Relaxed surfaces of Ge2Al2O7 (P-1)

Miller indices refer to the conventional cell with roughly a = 5.3 Å, b = 6.8 Å, c = 6.5 Å, alpha = 64.1°, beta = 104.3°, gamma = 108.7°. A slab's termination, or an adsorbate's site, needn't be the most stable one. Unless it was free, the lattice is the bulk crystal's, which may come from another functional.

A (010) slab (8 Al, 8 Ge and 28 O atoms), relaxed in r2SCAN:
44
Lattice="5.2887 0 0 -1.5106 6.3628 0 0 0 25.0185" pbc="T T F"
O 0.512 4.55 6.805
O 2.083 1.574 6.962
Ge 0.55 6.183 7.349
O 3.025 3.759 7.807
Al 1.23 3.316 7.917
O 3.725 0.076 7.955
Al 3.534 1.993 8.174
O -0.044 2.236 8.616
O -0.628 6.121 8.691
Ge 3.058 5.166 9.034
O 2.385 1.968 9.58
O 1.424 4.346 9.613
Ge 0.787 1.148 10.019
O 3.914 4.142 10.31
O 4.493 0.238 10.385
Al 2.514 3.211 10.979
Al 0.202 4.481 11.069
O 0.292 6.324 11.127
O 0.679 2.534 11.316
Ge 3.442 0.209 11.942
O 3.414 2.07 12.054
O 1.959 4.661 12.116
O -0.356 4.236 12.903
O 4.989 0.465 12.965
Ge -0.328 2.326 13.077
O 2.434 0.001 13.703
O 1.311 2.574 13.892
Al 1.401 4.416 13.95
Al -0.91 5.686 14.04
O 3.91 2.297 14.634
O 2.977 4.756 14.709
Ge 2.327 1.387 14.999
O 0.729 0.567 15.439
O 0.179 4.552 15.406
Ge 3.834 3.731 15.984
O 2.231 2.776 16.328
O 3.157 0.299 16.402
Al 4.869 0.542 16.845
O 4.678 2.459 17.064
Al 0.374 5.581 17.101
O 3.867 5.139 17.212
Ge 1.053 2.714 17.669
O 1.031 0.961 18.056
O 1.091 4.347 18.214

A (011) slab (8 Al, 8 Ge and 28 O atoms), relaxed in r2SCAN:
44
Lattice="5.2887 0 0 0.6642 7.0535 0 0 0 23.7915" pbc="T T F"
O 2.506 6.281 6.904
O 4.395 0.059 7.114
Al 0.871 0.592 7.446
O 5.237 2.317 7.444
O 2.273 1.853 7.596
Ge 3.926 5.785 7.787
Ge 1.268 3.333 8.129
Al 3.857 1.42 8.285
O 5.556 4.887 8.341
O 2.953 4.225 8.444
O 0.474 0.45 9.293
O 4 6.767 9.341
O 4.027 2.298 9.925
O 1.37 2.945 9.899
Al 5.765 5.883 9.951
Ge 2.987 3.794 10.364
O 2.055 5.386 10.638
Ge 0.286 1.613 10.735
O 4.523 4.799 10.866
Al 3.419 6.497 11.117
O 4.551 0.168 11.544
O 1.875 0.955 11.527
O 2.913 3.433 12.247
O 0.3 2.646 12.265
Al 4.709 4.157 12.675
O 3.604 5.855 12.926
Ge 1.889 1.987 13.057
O 0.784 5.268 13.154
Ge 5.141 6.86 13.428
Al 2.363 4.771 13.841
O 0.805 0.655 13.893
O 3.437 1.303 13.867
O 1.701 3.151 14.499
O 4.128 3.887 14.451
O 5.175 6.429 15.347
Al 3.607 2.18 15.507
O 2.572 5.768 15.45
Ge 0.907 0.268 15.662
Ge 4.202 4.869 16.004
O 5.19 1.747 16.196
O 2.227 1.284 16.347
Al 1.304 3.009 16.345
O 3.068 3.541 16.678
O 5.622 4.373 16.888

A (-121) slab (16 Al, 16 Ge and 56 O atoms), relaxed in r2SCAN:
88
Lattice="7.3999 0 0 -0.9303 8.3829 0 0 0 27.0413" pbc="T T F"
O 0.515 7.474 6.974
O 5.152 6.532 7.334
O 5.054 2.178 7.846
O 2.478 5.934 7.934
Ge -0.699 6.903 8.071
Al 1.871 7.724 8.073
O 2.456 1.239 8.226
O -0.191 4.978 8.18
Al 6.005 3.729 8.35
O 7.211 0.474 8.579
Ge 3.503 2.721 8.646
O 4.385 4.336 8.68
Ge 4.058 6.205 8.739
O 3.521 8.011 8.831
O 1.826 3.4 8.986
Ge 0.927 1.745 9.153
Al 1.335 5.191 9.193
Al 5.591 0.912 9.251
O 0.881 7.06 9.48
O 6.708 2.67 9.624
O 5.618 6.497 9.778
O 4.15 2.102 10.252
O 2.85 5.726 10.451
O 1.445 1.304 10.785
O 0.347 5.099 10.96
O 6.089 0.703 11.134
Al 1.46 6.882 11.244
Al 5.697 2.635 11.372
O 5.163 4.368 11.426
Ge 6.157 5.981 11.46
O 2.533 8.283 11.597
Ge 2.988 1.691 11.784
O 2.511 3.492 11.896
O -0.196 7.451 11.902
Ge 3.538 5.044 12.096
Ge 0.267 0.84 12.262
O -0.167 2.67 12.272
O 4.6 6.582 12.289
Al 0.86 4.112 12.501
Al 4.065 8.279 12.545
O 4.583 1.908 12.716
O 1.91 5.822 12.791
O 1.854 1.223 13.195
O -0.527 5.278 13.382
O 6.489 0.476 13.66
O 4.108 4.532 13.846
O 1.379 3.847 14.325
O 3.121 8.315 14.25
Al 5.102 1.642 14.54
Al 0.967 5.858 14.496
O 6.129 3.085 14.769
Ge 5.695 4.914 14.779
O 0.432 7.555 14.752
Ge 2.424 0.711 14.946
O 3.451 2.262 15.145
O 5.228 6.686 15.139
Ge 2.974 4.063 15.258
O 2.498 5.854 15.445
O 0.799 1.386 15.616
Ge 6.274 8.156 15.581
Al 0.265 3.12 15.67
Al 3.571 7.255 15.797
O -0.128 5.051 15.907
O 5.615 0.655 16.082
O 4.517 4.45 16.257
O 3.112 0.028 16.59
O 1.812 3.652 16.789
O -0.587 7.64 17.264
O 6.654 3.085 17.417
O 4.15 7.077 17.562
Al 4.627 0.563 17.849
Al 0.371 4.843 17.79
Ge 5.035 4.01 17.888
O 4.136 2.354 18.056
O 1.511 6.127 18.21
Ge 0.974 7.932 18.302
O 1.577 1.419 18.362
Ge 2.459 3.034 18.396
O 6.151 5.281 18.462
Al -0.043 2.026 18.691
O 3.506 4.516 18.815
O 6.153 0.777 18.862
Al 3.16 6.413 18.968
Ge 5.731 7.234 18.971
O 2.554 8.204 19.107
O 0.908 3.577 19.195
O -0.12 7.606 19.707
O 4.517 6.664 20.067

A (-143) slab (28 Al, 28 Ge and 98 O atoms), relaxed in r2SCAN:
154
Lattice="8.4343 0 0 3.4511 14.8906 0 0 0 25.718" pbc="T T F"
O 5.678 3.437 6.749
O 7.518 5.299 6.952
O 9.43 7.14 7.044
O 0.886 3.671 7.315
Al 7.365 3.474 7.442
O 3.147 5.439 7.417
Ge 9.404 5.437 7.4
Ge 4.449 4.229 7.631
Al 6.458 6.509 7.646
O 7.918 1.732 7.71
O 5.039 7.676 7.672
O 3.7 14.159 8.434
O 2.195 1.101 8.487
O 5.376 5.448 8.644
O 7.279 7.708 8.595
O 10.842 11.576 8.634
Al 0.931 2.357 8.736
O 3.725 3.051 8.677
Al 3.745 6.7 8.74
O 9.109 9.538 8.656
Ge 9.16 7.772 8.839
O 2.585 7.996 8.944
Ge 7.454 0.366 8.953
Al 2.52 9.858 8.99
Al 5.35 14.178 9.001
O 7.302 14.31 8.969
Ge 3.971 1.172 9.057
O 5.799 1.417 9.126
Ge 5.763 8.698 9.075
O 4.418 9.939 9.128
O 9.218 5.861 9.156
O 7.509 3.737 9.288
O 5.875 12.424 9.281
O 1.588 3.509 10.047
O 6.66 9.925 10.036
O 8.544 11.881 10.113
O 10.138 14.028 10.143
O 8.239 1.495 10.182
O 3.434 5.5 10.238
O 5.078 7.472 10.246
Ge 10.401 12.148 10.224
Al 8.46 10.094 10.344
Al 6.556 2.6 10.448
Ge 5.177 11.139 10.388
Al 7.267 13.055 10.383
Ge 3.382 3.626 10.546
Ge 8.617 4.682 10.507
Al 5.427 5.586 10.623
O 3.602 1.77 10.718
O 5.24 3.791 10.702
O 10.372 10.176 10.715
O 8.813 8.149 10.802
O 3.756 12.228 10.825
O 7.189 5.836 10.894
O 5.467 14.486 10.874
O 7.954 14.3 11.626
O 6.17 12.185 11.728
O 7.958 3.427 11.809
O 9.472 5.734 11.766
O 2.963 7.772 11.831
O 4.642 9.848 11.81
O 6.326 1.403 11.859
Al 4.464 13.386 11.993
Ge 9.792 14.374 12.028
Ge 3.098 0.551 12.052
Al 8.349 1.521 12.103
Al 2.778 6.014 12.106
Ge 4.79 7.995 12.117
Al 10.102 8.987 12.101
Ge 8.045 6.918 12.18
O 9.99 12.552 12.161
O 3.151 4.084 12.337
O 4.783 6.073 12.281
O 11.631 14.619 12.276
O 1.668 1.746 12.437
O 6.63 8.109 12.387
O 8.461 10.259 12.374
O 3.945 1.644 13.281
O 9.038 8.022 13.344
O 2.435 10.172 13.331
O 5.867 3.661 13.442
O 4.282 12.207 13.437
O 5.914 14.196 13.381
Ge 9.454 11.362 13.538
Al 5.698 1.869 13.615
O 7.508 5.728 13.557
Al 7.396 9.293 13.617
Ge 4.274 10.286 13.601
Al 6.287 12.267 13.612
Ge 2.515 2.839 13.666
Ge 7.707 3.907 13.69
Al 4.6 4.895 13.725
O 7.721 1.987 13.859
O 4.422 8.433 13.908
O 6.101 10.509 13.887
O 9.54 14.854 13.909
O 2.894 6.096 13.99
O 8.027 12.547 13.952
O 1.11 3.981 14.092
O 3.598 3.794 14.844
O 10.31 12.444 14.824
O 5.309 6.052 14.893
O 8.685 10.132 14.916
O 2.011 1.619 15
O 7.126 8.105 15.003
O 3.825 14.489 15.016
Al 3.637 12.695 15.095
Ge 8.882 13.599 15.211
Ge 5.682 14.654 15.172
Al 7.492 0.79 15.27
Al 1.798 5.226 15.335
Ge 3.887 7.141 15.33
Al 9.039 8.186 15.374
O 5.808 1.895 15.536
Ge 7.098 6.132 15.494
O 3.987 10.808 15.472
O 5.63 12.78 15.48
O 7.36 4.252 15.575
O 8.954 6.4 15.605
O 2.404 8.355 15.682
O 7.477 14.771 15.671
O 3.19 5.856 16.437
O 9.99 14.543 16.43
O 8.248 1.973 16.592
O 4.646 8.342 16.59
Ge 3.302 9.583 16.643
O 8.28 12.419 16.562
Ge 1.642 2.217 16.661
O 1.762 3.97 16.749
Al 3.714 4.102 16.717
Al 6.545 8.423 16.728
Ge 6.593 3.024 16.765
O 6.479 10.284 16.774
Ge 8.338 10.508 16.879
O 1.888 0.339 17.041
Al 4.682 1.033 16.982
Al 5.32 11.58 16.978
O 6.657 6.705 17.084
O 8.39 8.743 17.062
O 10.219 10.572 17.123
O 3.688 12.832 17.074
O 3.419 2.289 17.231
O 5.364 4.122 17.284
O 6.129 1.658 18.008
O 4.025 10.604 18.046
Al 11.04 11.772 18.072
Ge 4.615 14.051 18.087
O 5.918 12.841 18.301
Ge 8.094 12.844 18.318
Al 10.133 14.806 18.276
O 8.179 14.61 18.403
O 8.069 11.141 18.674
O 9.98 12.981 18.766
O 11.821 14.843 18.969
